Relaxed crystal structures

K8Ta7MoO23N (P4mm), relaxed in r2SCANh:
{"group": "P4mm", "cell": {"a": 7.927, "c": 8.077}, "sites": [["Mo", "1a", 0, 0, 0.0256], ["Ta", "1a", 0, 0, 0.5171], ["Ta", "2c", 0.5, 0, 0.0087], ["Ta", "2c", 0.5, 0, 0.5088], ["Ta", "1b", 0.5, 0.5, 0.0091], ["Ta", "1b", 0.5, 0.5, 0.5109], ["K", "4d", 0.2519, 0.2519, 0.2544], ["K", "4d", 0.248, 0.248, 0.7559], ["N", "1a", 0, 0, 0.2349], ["O", "1a", 0, 0, 0.743], ["O", "2c", 0.5, 0, 0.2446], ["O", "2c", 0.5, 0, 0.7449], ["O", "1b", 0.5, 0.5, 0.2446], ["O", "1b", 0.5, 0.5, 0.7461], ["O", "4e", 0.2483, 0, 0.9966], ["O", "4e", 0.2502, 0, 0.4941], ["O", "4f", 0.2497, 0.5, 0.9959], ["O", "4f", 0.2502, 0.5, 0.4966]]}

K7BaPdTa7O24 (R3m), relaxed in r2SCANh:
{"group": "R3m", "cell": {"a": 11.27, "c": 13.789}, "sites": [["Pd", "3a", 0, 0, -0.0006], ["Ta", "9b", 0.8314, 0.1686, 0.1664], ["Ta", "9b", 0.1678, 0.8322, 0.3333], ["Ta", "3a", 0, 0, 0.5005], ["Ba", "3a", 0, 0, 0.245], ["K", "3a", 0, 0, 0.7535], ["K", "9b", 0.1641, 0.8359, 0.0816], ["K", "9b", 0.8361, 0.1639, 0.918], ["O", "9b", 0.916, 0.084, 0.0852], ["O", "9b", 0.0845, 0.9155, 0.9148], ["O", "9b", 0.0827, 0.9173, 0.4152], ["O", "9b", 0.9168, 0.0832, 0.5829], ["O", "18c", 0.0005, 0.2487, 0.25], ["O", "18c", -0.0008, 0.7497, 0.7493]]}

K8PdTa7O23F (P4mm), relaxed in r2SCANh:
{"group": "P4mm", "cell": {"a": 7.93, "c": 7.992}, "sites": [["Pd", "1a", 0, 0, 0.9939], ["Ta", "1a", 0, 0, 0.5228], ["Ta", "2c", 0.5, 0, 0.0006], ["Ta", "2c", 0.5, 0, 0.5002], ["Ta", "1b", 0.5, 0.5, 0.0062], ["Ta", "1b", 0.5, 0.5, 0.5049], ["K", "4d", 0.2476, 0.2476, 0.2473], ["K", "4d", 0.2515, 0.2515, 0.756], ["F", "1a", 0, 0, 0.2494], ["O", "1a", 0, 0, 0.7554], ["O", "2c", 0.5, 0, 0.2502], ["O", "2c", 0.5, 0, 0.7462], ["O", "1b", 0.5, 0.5, 0.2487], ["O", "1b", 0.5, 0.5, 0.7476], ["O", "4e", 0.2525, 0, -0.0006], ["O", "4e", 0.2467, 0, 0.4978], ["O", "4f", 0.2506, 0.5, 0.9985], ["O", "4f", 0.2496, 0.5, 0.4982]]}

K7PbPdTa7O24 (R3m), relaxed in r2SCANh:
{"group": "R3m", "cell": {"a": 11.249, "c": 13.791}, "sites": [["Pd", "3a", 0, 0, 0.9992], ["Ta", "9b", 0.8302, 0.1698, 0.1662], ["Ta", "9b", 0.1675, 0.8325, 0.3309], ["Ta", "3a", 0, 0, 0.4959], ["Pb", "3a", 0, 0, 0.2307], ["K", "3a", 0, 0, 0.7508], ["K", "9b", 0.1649, 0.8351, 0.0813], ["K", "9b", 0.8353, 0.1647, 0.9176], ["O", "9b", 0.9186, 0.0814, 0.0881], ["O", "9b", 0.0844, 0.9156, 0.9149], ["O", "9b", 0.0834, 0.9166, 0.4181], ["O", "9b", 0.9165, 0.0835, 0.5845], ["O", "18c", 0.0003, 0.2476, 0.2505], ["O", "18c", 1.0001, 0.7489, 0.7497]]}

K7AgBiTa7O24 (R3m), relaxed in r2SCANh:
{"group": "R3m", "cell": {"a": 11.3, "c": 13.848}, "sites": [["Bi", "3a", 0, 0, 0.002], ["Ta", "9b", 0.832, 0.168, 0.165], ["Ta", "9b", 0.1658, 0.8342, 0.3305], ["Ta", "3a", 0, 0, 0.498], ["Ag", "3a", 0, 0, 0.2535], ["K", "3a", 0, 0, 0.7485], ["K", "9b", 0.1676, 0.8324, 0.0838], ["K", "9b", 0.8323, 0.1677, 0.9162], ["O", "9b", 0.915, 0.085, 0.0883], ["O", "9b", 0.0859, 0.9141, 0.9169], ["O", "9b", 0.0832, 0.9168, 0.4193], ["O", "9b", 0.9165, 0.0835, 0.5855], ["O", "18c", 0.0006, 0.2498, 0.2524], ["O", "18c", 0.0001, 0.7496, 0.752]]}

K8OsTa7O23N (P4mm), relaxed in r2SCAN:
{"group": "P4mm", "cell": {"a": 7.957, "c": 8.025}, "sites": [["Os", "1a", 0, 0, 0.0247], ["Ta", "1a", 0, 0, 0.5255], ["Ta", "2c", 0.5, 0, 0.0034], ["Ta", "2c", 0.5, 0, 0.5032], ["Ta", "1b", 0.5, 0.5, 0.0052], ["Ta", "1b", 0.5, 0.5, 0.5057], ["K", "4d", 0.2529, 0.2529, 0.249], ["K", "4d", 0.2504, 0.2504, 0.757], ["N", "1a", 0, 0, 0.2321], ["O", "1a", 0, 0, 0.7555], ["O", "2c", 0.5, 0, 0.2474], ["O", "2c", 0.5, 0, 0.7447], ["O", "1b", 0.5, 0.5, 0.2479], ["O", "1b", 0.5, 0.5, 0.7462], ["O", "4e", 0.2516, 0, 0.9958], ["O", "4e", 0.2474, 0, 0.4955], ["O", "4f", 0.251, 0.5, 0.9972], ["O", "4f", 0.2496, 0.5, 0.497]]}

K7CuTa8O24 (P4mm), relaxed in r2SCAN:
{"group": "P4mm", "cell": {"a": 7.971, "c": 7.999}, "sites": [["Cu", "1a", 0, 0, 0.119], ["K", "1a", 0, 0, 0.5118], ["K", "2c", 0.5, 0, 0.0011], ["K", "2c", 0.5, 0, 0.5048], ["K", "1b", 0.5, 0.5, -0.0006], ["K", "1b", 0.5, 0.5, 0.5075], ["Ta", "4d", 0.2514, 0.2514, 0.2561], ["Ta", "4d", 0.2485, 0.2485, 0.7588], ["O", "4d", 0.2516, 0.2516, 0.9987], ["O", "4d", 0.2494, 0.2494, 0.4963], ["O", "4e", 0.2474, 0, 0.245], ["O", "4e", 0.2518, 0, 0.7468], ["O", "4f", 0.2492, 0.5, 0.2483], ["O", "4f", 0.2499, 0.5, 0.748]]}

K7LaRhTa7O24 (R3m), relaxed in r2SCAN:
{"group": "R3m", "cell": {"a": 11.284, "c": 13.839}, "sites": [["Rh", "3a", 0, 0, -0.0003], ["Ta", "9b", 0.8307, 0.1693, 0.1666], ["Ta", "9b", 0.1681, 0.8319, 0.3322], ["Ta", "3a", 0, 0, 0.4972], ["La", "3a", 0, 0, 0.233], ["K", "3a", 0, 0, 0.7544], ["K", "9b", 0.1636, 0.8364, 0.0804], ["K", "9b", 0.8375, 0.1625, 0.919], ["O", "9b", 0.9182, 0.0818, 0.0918], ["O", "9b", 0.0858, 0.9142, 0.9139], ["O", "9b", 0.0814, 0.9186, 0.414], ["O", "9b", 0.9161, 0.0839, 0.5828], ["O", "18c", 0.0006, 0.2419, 0.2511], ["O", "18c", -0.001, 0.7471, 0.7491]]}

K7LaIrTa7O24 (R3m), relaxed in r2SCANh:
{"group": "R3m", "cell": {"a": 11.26, "c": 13.814}, "sites": [["Ir", "3a", 0, 0, -0.0005], ["Ta", "9b", 0.8309, 0.1691, 0.1667], ["Ta", "9b", 0.1682, 0.8318, 0.3324], ["Ta", "3a", 0, 0, 0.4974], ["La", "3a", 0, 0, 0.234], ["K", "3a", 0, 0, 0.7542], ["K", "9b", 0.1637, 0.8363, 0.0805], ["K", "9b", 0.8374, 0.1626, 0.919], ["O", "9b", 0.9178, 0.0822, 0.0916], ["O", "9b", 0.0856, 0.9144, 0.9136], ["O", "9b", 0.0812, 0.9188, 0.4137], ["O", "9b", 0.9161, 0.0839, 0.5827], ["O", "18c", 0.0006, 0.2418, 0.2511], ["O", "18c", 0.9989, 0.7471, 0.7491]]}

K6LaIrTa6O21 (R-3), relaxed in r2SCANh:
{"group": "R-3", "cell": {"a": 14.866, "c": 6.92}, "sites": [["K", "18f", 0.0473, 0.2362, 0.6637], ["La", "3a", 0, 0, 0], ["Ir", "3b", 0, 0, 0.5], ["Ta", "18f", 0.0458, 0.2367, 0.1729], ["O", "9e", 0.5, 0, 0], ["O", "18f", 0.0227, 0.117, 0.3186], ["O", "18f", 0.0226, 0.6178, 0.3357], ["O", "18f", 0.0695, 0.8613, 0.0007]]}

K7LaIrTa7O24 (P1), relaxed in r2SCAN:
{"group": "P1", "cell": {"a": 7.985, "b": 8.927, "c": 8.918, "alpha": 66.37, "beta": 89.89, "gamma": 63.35}, "sites": [["Ir", "1a", 0.0006, 0.0002, 0.001], ["Ta", "1a", 0.5059, 0, -0.0015], ["Ta", "1a", 0.7494, 0.4973, 0.0026], ["Ta", "1a", 0.2462, 0.5113, -0.0039], ["Ta", "1a", 0.1249, 0.7506, 0.4967], ["Ta", "1a", 0.6292, 0.7469, 0.5037], ["Ta", "1a", 0.8774, 0.2465, 0.5091], ["Ta", "1a", 0.3769, 0.2511, 0.5], ["La", "1a", 0.1866, 0.1267, 0.2364], ["K", "1a", 0.6905, 0.1244, 0.2456], ["K", "1a", 0.9369, 0.633, 0.2452], ["K", "1a", 0.4349, 0.629, 0.2458], ["K", "1a", 0.3091, 0.8781, 0.7572], ["K", "1a", 0.8155, 0.8759, 0.7548], ["K", "1a", 0.0645, 0.3696, 0.7536], ["K", "1a", 0.5692, 0.3686, 0.7572], ["O", "1a", 0.2538, 0.005, 0.0122], ["O", "1a", 0.7436, 0.0009, -0.0003], ["O", "1a", 0.0061, 0.4893, 0.0078], ["O", "1a", 0.5027, 0.4957, 0.0032], ["O", "1a", 0.3717, 0.759, 0.4969], ["O", "1a", 0.8737, 0.7534, 0.5009], ["O", "1a", 0.1262, 0.2491, 0.492], ["O", "1a", 0.6248, 0.2498, 0.495], ["O", "1a", 0.8842, 0.2511, 0.0081], ["O", "1a", 0.3683, 0.2469, 0.009], ["O", "1a", 0.6257, 0.747, 0.0034], ["O", "1a", 0.1272, 0.7453, 0.0004], ["O", "1a", 0.0078, 0.0031, 0.4946], ["O", "1a", 0.4899, 0.0033, 0.4945], ["O", "1a", 0.7482, 0.5037, 0.4974], ["O", "1a", 0.2507, 0.5004, 0.4973], ["O", "1a", 0.0684, 0.8797, 0.2553], ["O", "1a", 0.5515, 0.8837, 0.2537], ["O", "1a", 0.8262, 0.3681, 0.251], ["O", "1a", 0.3084, 0.3651, 0.25], ["O", "1a", 0.1892, 0.6227, 0.7489], ["O", "1a", 0.6875, 0.6269, 0.7506], ["O", "1a", 0.936, 0.1282, 0.7454], ["O", "1a", 0.4354, 0.1262, 0.7474]]}

K7LaIrTa7O24 (F222), relaxed in r2SCAN:
{"group": "F222", "cell": {"a": 11.294, "b": 22.607, "c": 7.971}, "sites": [["Ir", "4a", 0, 0, 0], ["Ta", "4b", 0, 0, 0.5], ["Ta", "16k", 0.2464, 0.1214, -0.0015], ["Ta", "8f", 0, 0.2513, 0], ["La", "4c", 0.25, 0.25, 0.25], ["K", "4d", 0.25, 0.25, 0.75], ["K", "8i", 0.25, 0.0003, 0.25], ["K", "16k", -0.0006, 0.122, 0.2482], ["O", "8g", 0, 0, 0.2576], ["O", "8i", 0.25, 0.1311, 0.25], ["O", "8i", 0.25, 0.6285, 0.25], ["O", "8j", 0.0021, 0.25, 0.25], ["O", "16k", 0.1267, 0.0639, 0.0002], ["O", "16k", 0.3738, 0.0638, 0.0008], ["O", "16k", 0.1279, 0.1906, 0.0106], ["O", "16k", 0.3724, 0.1897, 0.0103]]}

K7YIrTa7O24 (P1), relaxed in r2SCANh:
{"group": "P1", "cell": {"a": 7.952, "b": 8.895, "c": 8.906, "alpha": 66.26, "beta": 89.82, "gamma": 63.31}, "sites": [["Ir", "1a", 0.0006, -0.0007, 0.0013], ["Ta", "1a", 0.5073, 0.0008, 0.9956], ["Ta", "1a", 0.7486, 0.4977, 0.0027], ["Ta", "1a", 0.2459, 0.5113, 0.9955], ["Ta", "1a", 0.1264, 0.7533, 0.4959], ["Ta", "1a", 0.6263, 0.75, 0.502], ["Ta", "1a", 0.8779, 0.2457, 0.5084], ["Ta", "1a", 0.3744, 0.2513, 0.4966], ["Y", "1a", 0.1797, 0.139, 0.1981], ["K", "1a", 0.6916, 0.1231, 0.2478], ["K", "1a", 0.9383, 0.63, 0.248], ["K", "1a", 0.4349, 0.6289, 0.2479], ["K", "1a", 0.3076, 0.8798, 0.7556], ["K", "1a", 0.8149, 0.8771, 0.7521], ["K", "1a", 0.062, 0.3734, 0.7471], ["K", "1a", 0.5694, 0.3697, 0.7539], ["O", "1a", 0.2504, 0.0092, 0.0121], ["O", "1a", 0.7439, -0.001, 1.0035], ["O", "1a", 0.0106, 0.4805, 0.0133], ["O", "1a", 0.5049, 0.4912, 0.0049], ["O", "1a", 0.3756, 0.7513, 0.5076], ["O", "1a", 0.8735, 0.7542, 0.4967], ["O", "1a", 0.1262, 0.2496, 0.4986], ["O", "1a", 0.6227, 0.2529, 0.4933], ["O", "1a", 0.8925, 0.2479, 0.0117], ["O", "1a", 0.3634, 0.2439, 0.0127], ["O", "1a", 0.6257, 0.7451, 0.0069], ["O", "1a", 0.1269, 0.7432, 0.0015], ["O", "1a", 0.0059, -0.0002, 0.5009], ["O", "1a", 0.497, -0.001, 0.5048], ["O", "1a", 0.7472, 0.506, 0.4951], ["O", "1a", 0.25, 0.5024, 0.4951], ["O", "1a", 0.075, 0.8866, 0.2555], ["O", "1a", 0.5375, 0.8913, 0.2548], ["O", "1a", 0.831, 0.3637, 0.2514], ["O", "1a", 0.3083, 0.3598, 0.251], ["O", "1a", 0.1879, 0.6195, 0.7516], ["O", "1a", 0.692, 0.6236, 0.7541], ["O", "1a", 0.9328, 0.1283, 0.7452], ["O", "1a", 0.4365, 0.1269, 0.7506]]}

K7NdIrTa7O24 (P1), relaxed in r2SCANh:
{"group": "P1", "cell": {"a": 7.96, "b": 8.903, "c": 8.898, "alpha": 66.31, "beta": 89.84, "gamma": 63.31}, "sites": [["Ir", "1a", 0.0004, -0.0001, 0.0013], ["Ta", "1a", 0.5057, 0, 0.9983], ["Ta", "1a", 0.7499, 0.4966, 0.0032], ["Ta", "1a", 0.2462, 0.5111, 0.996], ["Ta", "1a", 0.1252, 0.7517, 0.4961], ["Ta", "1a", 0.6287, 0.7475, 0.5036], ["Ta", "1a", 0.8776, 0.2463, 0.509], ["Ta", "1a", 0.3761, 0.2511, 0.4994], ["Nd", "1a", 0.1866, 0.1289, 0.23], ["K", "1a", 0.691, 0.1239, 0.246], ["K", "1a", 0.9371, 0.6326, 0.2458], ["K", "1a", 0.4344, 0.6293, 0.2462], ["K", "1a", 0.3085, 0.8784, 0.7571], ["K", "1a", 0.8154, 0.8763, 0.7547], ["K", "1a", 0.0639, 0.3697, 0.753], ["K", "1a", 0.5695, 0.3684, 0.7568], ["O", "1a", 0.2525, 0.006, 0.0143], ["O", "1a", 0.7427, 0.0005, 0.0003], ["O", "1a", 0.0072, 0.487, 0.0094], ["O", "1a", 0.5036, 0.4939, 0.0042], ["O", "1a", 0.3717, 0.7589, 0.498], ["O", "1a", 0.8733, 0.7541, 0.5001], ["O", "1a", 0.1257, 0.2494, 0.493], ["O", "1a", 0.624, 0.2502, 0.4944], ["O", "1a", 0.8873, 0.2496, 0.0106], ["O", "1a", 0.3666, 0.2458, 0.0106], ["O", "1a", 0.6251, 0.7465, 0.0045], ["O", "1a", 0.1272, 0.7442, 0.0008], ["O", "1a", 0.008, 0.0031, 0.4949], ["O", "1a", 0.4897, 0.0028, 0.496], ["O", "1a", 0.7474, 0.5045, 0.4967], ["O", "1a", 0.2503, 0.5011, 0.4964], ["O", "1a", 0.0697, 0.8816, 0.2556], ["O", "1a", 0.548, 0.8859, 0.2542], ["O", "1a", 0.8281, 0.367, 0.2512], ["O", "1a", 0.3074, 0.3626, 0.2504], ["O", "1a", 0.1891, 0.6218, 0.7495], ["O", "1a", 0.6883, 0.626, 0.7515], ["O", "1a", 0.9351, 0.1283, 0.7449], ["O", "1a", 0.4345, 0.1264, 0.7481]]}

K7SmIrTa7O24 (P1), relaxed in r2SCANh:
{"group": "P1", "cell": {"a": 7.956, "b": 8.899, "c": 8.898, "alpha": 66.28, "beta": 89.83, "gamma": 63.31}, "sites": [["Ir", "1a", 0.0005, 0.9997, 0.0014], ["Ta", "1a", 0.5063, 0.0003, 0.9974], ["Ta", "1a", 0.7496, 0.4968, 0.0031], ["Ta", "1a", 0.2462, 0.5111, 0.996], ["Ta", "1a", 0.1257, 0.7525, 0.496], ["Ta", "1a", 0.6279, 0.7485, 0.503], ["Ta", "1a", 0.8779, 0.2461, 0.5088], ["Ta", "1a", 0.3754, 0.2512, 0.4984], ["Sm", "1a", 0.1845, 0.1322, 0.219], ["K", "1a", 0.6911, 0.1236, 0.2468], ["K", "1a", 0.9375, 0.6318, 0.2466], ["K", "1a", 0.4347, 0.6291, 0.2469], ["K", "1a", 0.3082, 0.8789, 0.7566], ["K", "1a", 0.8151, 0.8766, 0.7536], ["K", "1a", 0.0633, 0.371, 0.751], ["K", "1a", 0.5695, 0.369, 0.7556], ["O", "1a", 0.2516, 0.0073, 0.0145], ["O", "1a", 0.743, 0.0001, 0.0013], ["O", "1a", 0.0085, 0.4845, 0.011], ["O", "1a", 0.5042, 0.4926, 0.0047], ["O", "1a", 0.3728, 0.7568, 0.5009], ["O", "1a", 0.8734, 0.7542, 0.499], ["O", "1a", 0.1258, 0.2496, 0.4951], ["O", "1a", 0.6235, 0.2511, 0.4939], ["O", "1a", 0.8898, 0.2486, 0.0117], ["O", "1a", 0.3652, 0.2449, 0.0119], ["O", "1a", 0.6252, 0.746, 0.0055], ["O", "1a", 0.1271, 0.7438, 0.0011], ["O", "1a", 0.0074, 0.002, 0.4969], ["O", "1a", 0.492, 0.0015, 0.499], ["O", "1a", 0.7471, 0.5051, 0.496], ["O", "1a", 0.2502, 0.5017, 0.4958], ["O", "1a", 0.0715, 0.8836, 0.2555], ["O", "1a", 0.5443, 0.888, 0.2543], ["O", "1a", 0.8296, 0.3656, 0.2513], ["O", "1a", 0.3074, 0.3613, 0.2506], ["O", "1a", 0.1889, 0.6209, 0.7503], ["O", "1a", 0.6896, 0.625, 0.7525], ["O", "1a", 0.9343, 0.1283, 0.7451], ["O", "1a", 0.435, 0.1265, 0.7491]]}

K7SmIrTa7O24 (P1), relaxed in r2SCANh:
{"group": "P1", "cell": {"a": 8.158, "b": 9.171, "c": 9.061, "alpha": 66.1, "beta": 90.08, "gamma": 63.81}, "sites": [["Sm", "1a", 1.0015, 0.9981, 0.9989], ["Ta", "1a", 0.5127, 0.9938, -0.0089], ["Ta", "1a", 0.723, 0.5181, -0.0028], ["Ta", "1a", 0.253, 0.5077, -0.0045], ["Ta", "1a", 0.1288, 0.7647, 0.5006], ["Ta", "1a", 0.6237, 0.7675, 0.4906], ["Ta", "1a", 0.8533, 0.2677, 0.4915], ["Ta", "1a", 0.3567, 0.2618, 0.485], ["Ir", "1a", 0.1458, 0.24, 0.0697], ["K", "1a", 0.6923, 0.1219, 0.2563], ["K", "1a", 0.9375, 0.6226, 0.2588], ["K", "1a", 0.432, 0.6282, 0.2637], ["K", "1a", 0.3028, 0.8925, 0.7275], ["K", "1a", 0.811, 0.8814, 0.7378], ["K", "1a", 0.048, 0.3968, 0.704], ["K", "1a", 0.5572, 0.3805, 0.7382], ["O", "1a", 0.2638, 0.0191, 0.0433], ["O", "1a", 0.7226, 0.0189, -0.0007], ["O", "1a", 0.0015, 0.5014, 0.019], ["O", "1a", 0.5068, 0.4901, -0.0044], ["O", "1a", 0.3773, 0.7405, 0.5136], ["O", "1a", 0.8708, 0.7435, 0.5132], ["O", "1a", 0.1276, 0.2561, 0.4834], ["O", "1a", 0.6316, 0.2428, 0.5006], ["O", "1a", 0.8965, 0.2666, 0.0245], ["O", "1a", 0.3822, 0.236, 0.0223], ["O", "1a", 0.6132, 0.7549, 0.0014], ["O", "1a", 0.1567, 0.7302, -0.0044], ["O", "1a", 0.0014, -0.0082, 0.5007], ["O", "1a", 0.5063, -0.0071, 0.5037], ["O", "1a", 0.7456, 0.498, 0.4985], ["O", "1a", 0.2643, 0.4784, 0.5071], ["O", "1a", 0.0674, 0.8382, 0.2785], ["O", "1a", 0.5801, 0.861, 0.2591], ["O", "1a", 0.7924, 0.3946, 0.2436], ["O", "1a", 0.3256, 0.3741, 0.2492], ["O", "1a", 0.1912, 0.6025, 0.7606], ["O", "1a", 0.6902, 0.622, 0.7616], ["O", "1a", 0.9486, 0.1369, 0.7235], ["O", "1a", 0.4296, 0.1164, 0.758]]}
